Relaxed point defects in AuO4Sc2Li2Cl (R-3m)

Each is one defect in a periodic cell, named by the atoms that it adds and removes. Nearby atoms may have rearranged, and its site needn't be the most stable one. Unless it was free, the lattice is the bulk crystal's, which may come from another functional.

Li in place of one Sc atom (Au9Cl9Li19O36Sc17, charge -2), loosely relaxed in r2SCAN:
90
Lattice="-4.8143 -8.3387 0 4.8143 -8.3387 0 1.6048 -4.6326 14.0552" pbc="T T T"
Au -0.001 -16.677 0.029
Au 0.005 -11.116 0.023
Au 3.203 -11.121 0.029
Au -1.607 -8.332 0.009
Au 1.597 -8.337 0.029
Au -3.206 -5.564 0.008
Au -0.01 -5.564 0.007
Au 3.206 -5.573 0.026
Au 1.589 -2.773 0.026
O -1.6 -13.934 2.04
O 1.624 -13.906 2.037
O -3.236 -11.098 2.04
O 0.033 -11.101 2.042
O -1.6 -8.32 2.039
O -0.008 -5.565 2.035
O 0.012 -16.671 2.067
O 3.215 -11.125 2.069
O 1.604 -8.334 2.067
Li -1.596 -12.041 2.713
Sc -0.013 -14.763 3.075
Sc 1.55 -12.061 3.077
Sc -3.162 -9.311 3.074
Sc -0.037 -9.307 3.078
Sc 3.217 -9.263 3.052
Sc -1.597 -6.482 3.11
Sc 1.627 -6.423 3.076
Sc 0.069 -3.72 3.077
O 1.613 -15.748 4.176
O 3.215 -12.972 4.179
O 1.607 -10.192 4.179
O 4.818 -10.192 4.181
O 0.003 -7.41 4.178
O 3.212 -7.41 4.181
O 0.141 -13.05 4.255
O -1.602 -10.033 4.254
O 1.474 -4.71 4.254
Li -1.593 -13.762 5.335
Li -3.087 -11.174 5.333
Li -0.111 -11.181 5.345
Li 0.023 -16.663 5.436
Li 1.564 -13.876 5.427
Li 3.214 -11.141 5.439
Li -1.605 -8.386 5.431
Li 1.588 -8.327 5.439
Li 0.049 -5.531 5.433
Cl 3.207 -14.824 7.038
Cl -1.607 -12.043 7.047
Cl 3.21 -9.264 7.033
Cl 1.597 -17.607 7.066
Cl -0.008 -14.827 7.067
Cl 1.602 -12.037 7.065
Cl 4.815 -12.035 7.067
Cl 0.005 -9.269 7.067
Cl 1.613 -6.489 7.066
Li 1.61 -15.747 8.532
Li 0.009 -12.976 8.539
Li 3.212 -12.975 8.529
Li -1.606 -10.18 8.539
Li 1.612 -10.188 8.539
Li 4.809 -10.19 8.546
Li -0.002 -7.403 8.528
Li 3.207 -7.417 8.547
Li 1.592 -4.639 8.543
O -0.009 -16.681 9.922
O -1.616 -13.897 9.914
O 1.601 -13.9 9.914
O -3.217 -11.125 9.914
O -0.008 -11.121 9.907
O 3.205 -11.118 9.918
O -1.61 -8.336 9.914
O 1.6 -8.338 9.918
O -0.005 -5.561 9.918
Sc 1.601 -17.609 11.009
Sc -0.011 -14.822 11.008
Sc 3.202 -14.826 11.013
Sc -1.611 -12.046 11.004
Sc 1.594 -12.046 11.001
Sc 4.808 -12.047 11.013
Sc -0.009 -9.27 11
Sc 3.2 -9.267 11.016
Sc 1.598 -6.486 11.014
O 1.592 -15.755 12.007
O -0.007 -12.971 12.008
O 3.198 -12.971 12.014
O -1.609 -10.195 12.007
O 1.593 -10.196 12.006
O 4.808 -10.192 12.011
O -0.007 -7.419 12.013
O 3.204 -7.414 12.012
O 1.6 -4.633 12.017

Sc in place of one O atom (Au9Cl9Li18O35Sc19, charge +1), relaxed in r2SCAN:
90
Lattice="-4.8143 -8.3387 0 4.8143 -8.3387 0 1.6048 -4.6326 14.0552" pbc="T T T"
Au -3.189 -11.139 0.012
Au 3.218 -11.059 0.041
Sc 2.111 -8.26 0.002
Au 0.152 -5.522 0.033
Au -0.379 -8.317 0.215
Au 4.68 -8.421 1.07
O -1.586 -13.895 2.034
O 1.681 -13.881 2.046
O 0.043 -11.183 2.055
O -3.157 -11.109 2.068
O 3.209 -11.123 2.075
O 1.797 -8.334 2.051
O 0.069 -5.58 2.081
O -1.676 -8.351 2.262
Sc 0.032 -9.254 2.934
Sc 0.039 -3.721 3.04
Sc 0.047 -14.76 3.072
Sc -1.571 -12.056 3.062
Sc 1.644 -12.067 3.112
Sc -1.571 -6.518 3.095
Sc 1.661 -6.502 3.146
Sc -3.086 -9.329 3.27
Sc 3.173 -9.334 3.273
O 1.534 -15.733 4.164
O 0.03 -13.019 4.166
O 3.269 -12.968 4.185
O -1.509 -10.253 4.202
O 1.582 -10.202 4.186
O 4.832 -10.229 4.17
O 0.079 -7.456 4.166
O 3.334 -7.42 4.154
O 1.644 -4.628 4.177
Li 0.03 -16.529 5.525
Li -1.465 -13.876 5.547
Li 1.612 -13.937 5.538
Li 0.024 -11.011 5.5
Li 0.031 -5.487 5.523
Li -3.16 -11.259 5.576
Li 3.356 -11.218 5.59
Li 1.52 -8.397 5.562
Li -1.377 -8.347 5.571
Cl -3.145 -9.254 6.9
Cl 1.667 -6.501 6.927
Cl 1.662 -12.039 6.975
Cl 3.264 -9.265 6.979
Cl -1.542 -6.482 6.999
Cl 0.064 -14.814 7.121
Cl -1.522 -12.04 7.057
Cl 0.063 -9.268 7.138
Cl 0.074 -3.712 7.134
Li 1.724 -15.799 8.539
Li -1.639 -10.14 8.535
Li 4.921 -10.075 8.537
Li 1.729 -4.778 8.497
Li 3.194 -12.989 8.569
Li 0.142 -12.91 8.557
Li 1.702 -10.26 8.608
Li 3.197 -7.409 8.567
Li 0.079 -7.334 8.59
O -1.583 -13.912 9.818
O -3.134 -10.988 9.819
O 0.068 -16.677 9.883
O 1.717 -13.843 9.906
O 0.129 -11.053 9.889
O 3.236 -11.075 9.905
O -1.541 -8.288 9.905
O 1.68 -8.293 9.919
O 0.058 -5.584 9.851
Sc 0.062 -14.787 10.914
Sc -1.562 -12.004 10.853
Sc 4.924 -12.017 10.862
Sc 1.677 -17.562 11.021
Sc 3.281 -14.788 10.978
Sc 0.081 -9.235 10.97
Sc 3.277 -9.234 10.982
Sc 1.673 -6.416 11.03
Sc 1.683 -12.016 11.088
O 0 -12.946 11.821
O 1.649 -4.555 11.883
O 1.648 -15.704 11.997
O 3.427 -12.937 12.049
O -1.521 -10.164 12
O 4.889 -10.2 12.019
O 1.685 -10.125 12.048
O 3.292 -7.386 12.023
O 0.053 -7.365 12.068
Au -1.306 -13.003 13.595
Au 0.091 -18.572 14.045
Au 1.593 -15.775 14.046
Au -1.51 -10.169 14.046

Sc in place of one O atom (Au9Cl9Li18O35Sc19, charge +3), loosely relaxed in r2SCAN:
90
Lattice="-4.8143 -8.3387 0 4.8143 -8.3387 0 1.6048 -4.6326 14.0552" pbc="T T T"
Au -1.546 -13.95 0.018
Au 0.037 -11.211 0.004
Au -4.761 -8.378 0.029
Au -1.583 -8.379 0.021
Au 1.641 -8.405 0.03
Au -3.181 -5.638 0.002
Au -1.584 -2.863 0.049
Au -3.157 -11.181 0.067
Au 0.008 -5.634 0.058
O 1.654 -13.951 2.046
O 0.054 -11.174 2.047
O 0.054 -16.735 2.062
O -1.558 -13.954 2.057
O -3.161 -11.17 2.089
O 3.266 -11.176 2.076
O -1.555 -8.396 2.056
O 1.66 -8.388 2.064
O 0.054 -5.608 2.082
Sc 0.052 -9.321 3.048
Sc 0.052 -14.878 3.052
Sc -1.546 -12.1 3.054
Sc 1.653 -12.101 3.054
Sc -3.154 -9.314 3.069
Sc 3.264 -9.319 3.055
Sc -1.558 -6.544 3.052
Sc 1.658 -6.539 3.067
Sc 0.054 -3.758 3.075
O 1.648 -15.798 4.175
O 0.047 -13.033 4.176
O 3.258 -13.028 4.185
O -1.551 -10.252 4.175
O 1.66 -10.244 4.17
O 4.867 -10.243 4.194
O 0.047 -7.467 4.17
O 3.262 -7.467 4.188
O 1.663 -4.679 4.191
Li 0.08 -16.737 5.397
Li -1.534 -13.916 5.394
Li 1.684 -13.934 5.411
Li -3.119 -11.159 5.366
Li 0.056 -11.151 5.44
Li 3.23 -11.2 5.396
Li -1.516 -8.382 5.444
Li 1.644 -8.41 5.366
Li -0.025 -5.605 5.391
Cl 1.663 -12.097 7.006
Cl -3.145 -9.263 7.045
Cl 0.12 -9.277 6.984
Cl -1.558 -6.52 7.021
Cl 1.604 -6.512 7.01
Cl 0.043 -14.885 7.117
Cl -1.511 -12.118 7.097
Cl 3.251 -9.321 7.064
Cl 0.005 -3.774 7.118
Li -3.145 -11.131 8.067
Li 1.749 -15.733 8.557
Li 3.138 -13.083 8.584
Li 0.182 -13 8.56
Li 1.595 -10.367 8.598
Li -1.172 -10.054 8.589
Li -0.106 -7.475 8.598
Li 4.384 -10.367 8.724
Sc 3.135 -7.445 8.708
Li 1.358 -5.004 8.735
O -1.641 -14.098 9.904
O 1.626 -13.963 9.945
O -3.224 -11.226 9.886
O 0.045 -11.154 9.869
O -1.53 -8.425 9.878
O 1.719 -8.341 9.933
O 3.206 -11.175 9.986
O 0.042 -5.66 9.985
Sc -1.583 -12.115 10.936
Sc 1.7 -17.727 10.997
Sc 3.228 -14.895 11.03
Sc 1.623 -12.117 11.037
Sc 4.813 -12.128 11.086
Sc 0.016 -9.346 11.056
Sc 0.068 -14.845 11.239
Sc 3.2 -9.39 11.302
Sc 1.584 -6.541 11.275
O 1.635 -15.896 11.986
O 3.217 -13.058 12.038
O -0.022 -12.97 12.015
O -1.575 -10.3 11.984
O 4.904 -10.241 12.007
O 1.667 -4.647 12.03
O 1.551 -10.292 12.068
O -0.018 -7.526 12.057
O 3.264 -7.483 12.076

Sc in place of one O atom (Au9Cl9Li18O35Sc19, charge +5), loosely relaxed in r2SCAN:
90
Lattice="-4.8143 -8.3387 0 4.8143 -8.3387 0 1.6048 -4.6326 14.0552" pbc="T T T"
Au -1.476 -13.917 0.012
Au 0.123 -11.163 0.001
Au -4.682 -8.38 0.041
Au -1.47 -8.358 0.043
Au 1.725 -8.369 0.001
Au 0.108 -5.597 0.022
Au -1.485 -2.829 0.005
Au -3.047 -5.597 0.059
O -1.546 -13.92 2.04
O -3.149 -11.124 2.019
O 0.066 -11.135 2.028
O 3.258 -11.141 2.033
O 1.655 -8.352 2.03
O 0.057 -5.578 2.049
O 0.062 -16.689 2.058
O 1.655 -13.912 2.072
O -1.549 -8.354 2.059
Sc 0.053 -14.841 3.041
Sc -1.542 -12.055 2.997
Sc 1.656 -12.055 3.042
Sc -3.151 -9.28 3.045
Sc 0.061 -9.291 3.006
Sc 3.257 -9.286 2.995
Sc -1.55 -6.502 3.026
Sc 1.663 -6.507 3.03
Sc 0.059 -3.712 2.992
O 3.251 -7.449 4.149
O 1.662 -4.634 4.149
O 1.667 -15.779 4.179
O 0.046 -12.977 4.161
O 3.269 -12.982 4.171
O -1.55 -10.205 4.169
O 1.655 -10.208 4.166
O 4.873 -10.201 4.164
O 0.055 -7.441 4.168
Li -0.069 -16.719 5.225
Li -1.422 -8.328 5.239
Li 1.671 -13.879 5.295
Li -1.569 -13.797 5.305
Li -3.149 -11.241 5.269
Li 3.249 -11.175 5.322
Li 1.612 -8.382 5.295
Li -0.006 -5.479 5.29
Li 0.014 -11.137 5.389
Cl -0.028 -14.915 6.823
Cl -1.641 -12.008 7.017
Cl 3.159 -9.286 6.999
Cl -1.582 -6.557 7.012
Cl 1.525 -6.438 6.974
Cl 0.075 -3.629 6.963
Cl 1.64 -12.161 7.168
Cl -0.174 -9.279 7.171
Li 1.549 -14.251 8.21
Li -2.123 -8.356 8.222
Li 4.459 -10.482 8.524
Li 1.546 -10.297 8.511
Sc 3.085 -7.267 8.526
Li 3.545 -12.911 8.638
Li -0.153 -12.687 8.602
Li 1.597 -4.455 8.615
Li 0.099 -7.288 8.667
Li -1.372 -10.552 8.81
Cl 0.389 -16.766 9.394
O -1.399 -14.056 9.838
O 1.884 -8.292 9.84
O 0.144 -11.19 9.889
O 3.409 -11.157 9.948
O -1.388 -8.445 9.941
O 0.199 -5.598 9.929
O 1.783 -13.925 9.983
O -2.932 -11.199 9.99
Sc 3.395 -14.865 11.042
Sc 1.812 -12.097 10.997
Sc 0.197 -9.32 10.979
Sc -1.407 -12.096 11.128
Sc 5.016 -12.102 11.086
Sc 1.95 -17.748 11.246
Sc 0.252 -14.763 11.235
Sc 3.331 -9.412 11.239
Sc 1.753 -6.524 11.225
O 0.214 -18.549 12.004
O -1.358 -15.83 11.969
O 1.794 -15.838 11.997
O 3.399 -13.021 12.01
O 1.74 -10.256 12.019
O 0.174 -7.51 12.005
O -2.998 -13.019 12.05
O 0.216 -12.973 12.054
O -1.282 -10.277 12.073
Au -1.448 -15.797 14.041

Sc in place of one O atom (Au9Cl9Li18O35Sc19, charge -1), loosely relaxed in r2SCAN:
90
Lattice="-4.8143 -8.3387 0 4.8143 -8.3387 0 1.6048 -4.6326 14.0552" pbc="T T T"
Au 1.476 -13.951 0.043
Au -1.752 -8.438 0.026
Au 2.983 -6.595 0.001
Au -4.462 -8.101 0.525
Sc 2.829 -9.489 0.958
O 1.734 -13.812 2.067
O -1.451 -13.747 2.142
O -3.003 -11.073 2.141
O 0.171 -11.027 2.05
O -1.475 -8.272 2.057
O 0.139 -5.489 2.063
O 3.274 -10.708 2.516
O 2 -8.49 2.514
Sc 1.797 -6.427 2.957
Sc 0.148 -3.576 2.954
Sc 0.106 -14.661 3.054
Sc -1.509 -11.99 3.109
Sc 1.723 -11.97 3.113
Sc -3.013 -9.268 3.053
Sc 0.122 -9.2 3.095
Sc -1.464 -6.408 3.093
Sc 3.187 -9.283 4.035
O 1.681 -15.714 4.09
O 0.175 -12.936 4.205
O 3.332 -12.907 4.172
O -1.481 -10.063 4.198
O 0.114 -7.347 4.169
O 3.49 -7.239 4.223
O 1.68 -4.597 4.164
O 0.292 -1.718 4.219
O 1.436 -10.28 4.415
Li 0.181 -5.46 5.391
Li 0.378 -16.446 5.474
Li -1.53 -13.928 5.488
Li 1.545 -13.839 5.541
Li -3.203 -11.046 5.488
Li -1.588 -8.398 5.524
Li 0.081 -11.054 5.576
Li 3.176 -11.603 5.69
Li 1.164 -8.157 5.68
Cl 3.215 -9.268 6.627
Cl -1.564 -6.458 6.903
Cl 1.616 -17.585 7.047
Cl -1.581 -12.032 6.953
Cl 1.668 -6.45 7.014
Cl 0.075 -3.677 7.031
Cl 0.021 -14.824 7.062
Cl 1.591 -12.055 7.169
Cl -0.025 -9.265 7.175
Li 3.335 -12.964 8.538
Li 0.074 -7.3 8.542
Li 1.569 -15.781 8.612
Li -0.068 -13.016 8.636
Li -1.686 -10.223 8.642
Li 4.853 -10.183 8.635
Li 1.751 -10.1 8.577
Li 3.221 -7.372 8.643
Li 1.614 -4.643 8.613
O 0.023 -5.543 9.7
O -1.584 -13.898 9.829
O 1.493 -13.93 9.805
O -3.196 -11.089 9.83
O 3.188 -11.055 9.772
O -1.695 -8.412 9.812
O 1.644 -8.38 9.781
O 0.003 -16.675 9.852
O -0.066 -11.148 9.872
Sc 3.209 -14.821 10.827
Sc 1.608 -12.057 10.871
Sc -0.014 -9.251 10.881
Sc 1.574 -17.616 11.013
Sc -0.026 -14.841 11
Sc -1.66 -12.069 10.99
Sc 4.815 -12.049 10.966
Sc 3.22 -9.261 11.001
Sc 1.594 -6.475 10.979
O 3.189 -13.008 11.693
O -0.05 -7.401 11.696
O 1.589 -10.201 11.945
O 4.806 -10.193 11.942
O 3.207 -7.419 11.941
O 1.576 -4.638 11.894
O 1.635 -15.727 12.013
O -0.054 -12.996 12.034
O -1.654 -10.221 12.052
Au 1.809 -15.636 14.045
Au 2.437 -12.752 13.979
Au 1.829 -10.08 14.006
Au -0.135 -8.2 13.992
Au 2.217 -7.009 14.022

Sc in place of one O atom (Au9Cl9Li18O35Sc19, charge -3), loosely relaxed in r2SCAN:
90
Lattice="-4.8143 -8.3387 0 4.8143 -8.3387 0 1.6048 -4.6326 14.0552" pbc="T T T"
Au 0.144 -10.987 0.002
Au 2.734 -6.816 0.002
Au -3.303 -5.735 0.028
Au -2.155 -9.169 0.084
Au 0.216 -16.452 0.507
Sc 2.613 -9.426 0.915
O 1.746 -13.854 2.075
O 0.148 -10.985 2.088
O 0.123 -5.438 2.09
O -1.469 -13.717 2.179
O -3.02 -11.088 2.246
O -1.388 -8.189 2.346
O 3.268 -10.656 2.479
O 1.905 -8.469 2.537
Sc 0.094 -14.647 3.039
Sc 1.739 -11.958 3.047
Sc -2.973 -9.227 3.023
Sc 1.783 -6.398 2.978
Sc 0.131 -3.535 3.008
Sc -1.511 -11.988 3.159
Sc 0.093 -9.174 3.234
Sc -1.456 -6.395 3.164
Sc 3.183 -9.264 3.992
O 1.638 -15.668 4.154
O 0.193 -12.923 4.207
O 3.318 -12.844 4.195
O 5.101 -9.99 4.232
O 3.464 -7.224 4.221
O 1.683 -4.593 4.226
O -1.501 -10.09 4.289
O 0.193 -7.263 4.29
O 1.498 -10.329 4.446
Li 0.379 -16.478 5.447
Li 0.231 -5.457 5.412
Li -1.543 -13.924 5.482
Li 1.559 -13.863 5.48
Li -3.153 -10.989 5.468
Li 0.121 -11.105 5.569
Li -1.61 -8.388 5.563
Li 3.109 -11.535 5.655
Li 1.242 -8.056 5.724
Cl 3.218 -9.233 6.629
Cl -1.542 -6.445 6.904
Cl 0.041 -14.819 7.028
Cl -1.563 -12.017 6.96
Cl 0.066 -3.646 6.985
Cl 1.631 -17.571 7.067
Cl 0.001 -9.25 7.111
Cl 1.692 -6.403 7.082
Cl 1.606 -12.063 7.173
Li 1.601 -15.749 8.626
Li -0.038 -13.035 8.61
Li 3.355 -12.965 8.555
Li -1.617 -10.193 8.65
Li 4.868 -10.194 8.639
Li 1.677 -10.135 8.616
Li 3.27 -7.383 8.633
Li 0.099 -7.341 8.568
Li 1.626 -4.58 8.621
O 1.603 -13.966 9.742
O 3.248 -11.056 9.731
O 1.661 -8.388 9.73
O 0.056 -5.536 9.676
O 0.065 -16.684 9.799
O -1.549 -13.901 9.755
O -3.162 -11.084 9.786
O 0.007 -11.069 9.787
O -1.635 -8.407 9.799
Sc 3.261 -14.811 10.829
Sc 1.652 -12.069 10.865
Sc 0.032 -9.252 10.895
Sc 1.652 -6.471 10.929
Sc 1.61 -17.63 10.99
Sc 0.022 -14.806 10.989
Sc -1.569 -12.075 10.952
Sc 4.858 -12.049 10.965
Sc 3.27 -9.26 10.953
O 3.243 -13.009 11.704
O 0.018 -7.392 11.677
O 0.059 -12.939 11.781
O 3.244 -7.428 11.829
O 1.641 -4.637 11.836
O 1.64 -10.182 11.935
O 4.838 -10.192 11.903
O 1.678 -15.744 11.998
O -1.608 -10.248 12.019
Au 1.929 -12.785 14.027
Au 1.783 -10.041 14.02
Au -0.285 -8.191 14
Au 2.078 -7.046 14.037

Sc in place of one O atom (Au9Cl9Li18O35Sc19, charge +2, atomic moments summing to 0.7 μB), loosely relaxed in r2SCAN:
90
Lattice="-4.8143 -8.3387 0 4.8143 -8.3387 0 1.6048 -4.6326 14.0552" pbc="T T T"
Au -1.556 -13.953 0.008
Au -4.774 -8.382 0.036
Au -1.586 -8.371 0.028
Au 1.64 -8.409 0.032
Au -3.185 -5.628 -0.001
Au -1.591 -2.857 0.05
Au -3.159 -11.168 0.064
Au 0.014 -5.626 0.052
O 1.656 -13.949 2.049
O 0.052 -11.171 2.041
O 0.054 -16.733 2.073
O -1.557 -13.951 2.055
O -3.161 -11.167 2.094
O 3.267 -11.173 2.08
O -1.555 -8.393 2.066
O 1.66 -8.388 2.068
O 0.055 -5.604 2.082
Sc -1.545 -12.097 3.049
Sc 1.65 -12.097 3.049
Sc 0.053 -9.321 3.048
Sc 0.052 -14.873 3.053
Sc -3.154 -9.312 3.072
Sc 3.263 -9.317 3.061
Sc -1.556 -6.539 3.053
Sc 1.66 -6.535 3.061
Sc 0.055 -3.756 3.077
O 1.651 -15.794 4.176
O 0.048 -13.027 4.172
O 3.257 -13.026 4.182
O -1.548 -10.25 4.177
O 1.654 -10.246 4.166
O 4.869 -10.242 4.193
O 0.051 -7.465 4.171
O 3.262 -7.461 4.182
O 1.666 -4.68 4.192
Li 0.071 -16.733 5.413
Li -1.548 -13.92 5.417
Li 1.696 -13.934 5.424
Li -3.119 -11.161 5.378
Li 3.235 -11.204 5.411
Li 0.061 -11.146 5.449
Li 1.644 -8.392 5.394
Li 0.01 -5.619 5.418
Li -1.51 -8.376 5.454
Cl 1.666 -12.099 7.013
Cl -3.139 -9.263 7.03
Cl 0.115 -9.281 6.993
Cl 3.249 -9.339 6.976
Cl -1.54 -6.522 7.029
Cl 1.644 -6.53 7.019
Cl 0.073 -14.869 7.074
Cl -1.508 -12.108 7.085
Cl 0.019 -3.787 7.096
Li -3.156 -11.13 8.07
Li 1.764 -15.725 8.573
Li 3.146 -13.069 8.62
Li 0.172 -12.992 8.589
Li 1.591 -10.361 8.619
Li -1.171 -10.055 8.616
Li -0.054 -7.462 8.625
Li 4.343 -10.381 8.696
Sc 3.258 -7.521 8.748
Li 1.461 -5.028 8.763
O -1.684 -14.031 9.922
O 1.627 -13.954 9.938
O -3.234 -11.243 9.876
O 0.039 -11.15 9.874
O -1.535 -8.424 9.875
O 1.697 -8.351 9.941
O 3.182 -11.234 9.952
O 0.031 -5.666 9.965
Sc 1.655 -17.721 10.966
Sc 3.211 -14.902 11.034
Sc -1.596 -12.129 10.959
Sc 1.616 -12.12 11.054
Sc 4.804 -12.135 11.053
Sc 0.008 -9.346 11.074
Sc 0.035 -14.841 11.187
Sc 3.211 -9.378 11.226
Sc 1.585 -6.544 11.239
O 1.615 -15.896 11.974
O 3.217 -13.064 12.044
O -0.023 -12.954 12.031
O -1.598 -10.281 11.986
O 4.886 -10.259 11.999
O 1.632 -4.653 12.043
O 1.565 -10.284 12.061
O -0.029 -7.517 12.062
O 3.247 -7.492 12.074
Au 1.633 -15.847 14.045

Sc in place of one O atom (Au9Cl9Li18O35Sc19, charge +4, atomic moments summing to 0.8 μB), relaxed in r2SCAN:
90
Lattice="-4.8143 -8.3387 0 4.8143 -8.3387 0 1.6048 -4.6326 14.0552" pbc="T T T"
Au -1.472 -13.916 0.01
Au -4.701 -8.388 0.025
Au 1.728 -8.374 0.008
Au 0.108 -5.604 0.043
Au -1.462 -8.358 0.055
Au -3.052 -5.597 0.067
O -1.552 -13.924 2.042
O -3.157 -11.125 2.006
O 0.061 -11.133 2.025
O 3.254 -11.142 2.03
O 1.647 -8.35 2.038
O 0.057 -16.688 2.052
O 1.652 -13.915 2.081
O -1.555 -8.354 2.069
O 0.052 -5.579 2.067
Sc 0.046 -14.844 3.042
Sc -1.55 -12.056 2.987
Sc 1.651 -12.053 3.038
Sc -3.16 -9.283 3.036
Sc 0.056 -9.292 3.011
Sc 3.252 -9.285 2.989
Sc -1.555 -6.503 3.036
Sc 1.659 -6.508 3.04
Sc 0.054 -3.709 2.991
O 3.25 -7.453 4.141
O 1.66 -4.627 4.144
O 1.665 -15.785 4.177
O 0.04 -12.971 4.156
O 3.26 -12.979 4.176
O -1.561 -10.21 4.166
O 1.646 -10.21 4.164
O 4.869 -10.201 4.159
O 0.045 -7.447 4.169
Li -0.088 -16.726 5.243
Li -1.444 -8.324 5.245
Li 1.661 -13.863 5.314
Li -1.579 -13.795 5.328
Li -3.145 -11.241 5.277
Li 3.235 -11.174 5.341
Li 1.598 -8.384 5.316
Li -0.015 -5.472 5.31
Li 0.014 -11.147 5.4
Cl -0.013 -14.903 6.785
Cl 1.521 -6.446 6.895
Cl -1.636 -12.013 7.034
Cl 3.156 -9.295 6.96
Cl -1.591 -6.551 7.013
Cl 0.073 -3.626 6.96
Cl 1.635 -12.135 7.177
Cl -0.192 -9.28 7.152
Li 1.534 -14.24 8.209
Li -2.137 -8.344 8.248
Li 4.43 -10.473 8.517
Sc 3.086 -7.263 8.529
Li 1.539 -10.244 8.571
Li 0.121 -7.295 8.638
Li 1.588 -4.457 8.611
Li 3.554 -12.924 8.678
Li -0.149 -12.689 8.66
Li -1.354 -10.543 8.845
Cl 0.41 -16.776 9.37
O -1.299 -13.97 9.873
O 0.163 -11.184 9.906
O -1.372 -8.452 9.946
O 1.867 -8.433 9.861
O 0.162 -5.569 9.88
O 1.804 -13.919 9.976
O -2.923 -11.205 9.997
O 3.421 -11.17 9.951
Sc 1.818 -12.095 10.993
Sc 0.219 -9.311 11.02
Sc 1.776 -6.521 11.01
Sc 3.414 -14.868 11.05
Sc -1.402 -12.127 11.142
Sc 5.026 -12.106 11.102
Sc 1.959 -17.753 11.237
Sc 0.25 -14.756 11.218
Sc 3.321 -9.405 11.219
O -1.365 -15.823 11.94
O 0.219 -18.546 12.003
O 1.803 -15.841 11.991
O 3.401 -13.022 12.022
O 0.21 -7.471 11.995
O 1.806 -4.721 12.039
O 0.243 -12.974 12.076
O -1.291 -10.283 12.09
O 1.759 -10.275 12.052
Au -1.451 -15.798 14.016
Au 1.729 -15.799 14.048
Au 0.122 -7.443 14.046

Sc in place of one O atom (Au9Cl9Li18O35Sc19, charge -2, atomic moments summing to 0.8 μB), loosely relaxed in r2SCAN:
90
Lattice="-4.8143 -8.3387 0 4.8143 -8.3387 0 1.6048 -4.6326 14.0552" pbc="T T T"
Au 1.538 -14.009 0.034
Au 2.735 -6.757 0.005
Au 0.207 -16.38 0.538
Sc 2.669 -9.443 0.926
O 1.751 -13.824 2.067
O 0.162 -10.993 2.065
O 0.14 -5.459 2.07
O -1.462 -13.715 2.171
O -3.005 -11.072 2.194
O -1.391 -8.219 2.249
O 3.258 -10.672 2.475
O 1.917 -8.475 2.514
Sc 0.1 -14.646 3.04
Sc -2.981 -9.229 3.025
Sc 1.794 -6.409 2.974
Sc 0.136 -3.539 2.971
Sc -1.508 -11.98 3.143
Sc 1.733 -11.958 3.091
Sc -1.45 -6.407 3.132
Sc 0.1 -9.182 3.207
Sc 3.184 -9.266 3.994
O 1.657 -15.679 4.121
O 0.19 -12.926 4.209
O 3.333 -12.863 4.18
O 5.1 -10.006 4.21
O 3.468 -7.224 4.211
O 1.677 -4.581 4.19
O -1.502 -10.077 4.263
O 0.167 -7.29 4.256
O 1.483 -10.315 4.442
Li 0.387 -16.475 5.449
Li 0.208 -5.446 5.396
Li -1.533 -13.926 5.491
Li 1.562 -13.862 5.506
Li -3.167 -11.008 5.467
Li 0.116 -11.096 5.582
Li -1.596 -8.4 5.566
Li 3.138 -11.551 5.669
Li 1.217 -8.079 5.721
Cl 3.22 -9.241 6.62
Cl -1.545 -6.453 6.905
Cl 0.036 -14.826 7.036
Cl -1.567 -12.022 6.96
Cl 0.071 -3.654 7.003
Cl 1.626 -17.579 7.062
Cl -0.002 -9.259 7.14
Cl 1.683 -6.411 7.067
Cl 1.607 -12.065 7.175
Li 3.354 -12.971 8.548
Li 1.595 -15.761 8.615
Li -0.049 -13.035 8.612
Li -1.643 -10.205 8.648
Li 4.862 -10.192 8.639
Li 1.696 -10.137 8.613
Li 3.25 -7.395 8.627
Li 0.086 -7.329 8.559
Li 1.618 -4.591 8.619
O 0.038 -5.539 9.694
O 0.043 -16.689 9.818
O 1.57 -13.96 9.763
O -1.557 -13.904 9.788
O -3.168 -11.092 9.811
O -0.01 -11.102 9.825
O 3.229 -11.064 9.757
O -1.655 -8.416 9.812
O 1.659 -8.393 9.759
Sc 3.244 -14.821 10.83
Sc 1.638 -12.074 10.866
Sc 0.019 -9.254 10.894
Sc 1.595 -17.633 11.003
Sc 0.007 -14.832 10.975
Sc -1.597 -12.079 10.971
Sc 4.841 -12.053 10.975
Sc 3.257 -9.264 10.979
Sc 1.633 -6.478 10.95
O 3.219 -13.019 11.722
O -0.007 -7.396 11.689
O 0.041 -12.973 11.865
O 4.828 -10.198 11.924
O 3.236 -7.427 11.88
O 1.619 -4.639 11.855
O 1.656 -15.744 12.012
O -1.615 -10.239 12.038
O 1.628 -10.199 11.953
Au 2.046 -12.812 13.987
Au 1.808 -10.086 14.02
Au -0.149 -8.199 13.982
Au 2.168 -6.97 14.023
Au 1.765 -15.642 14.053
Au -0.536 -13.513 14.051
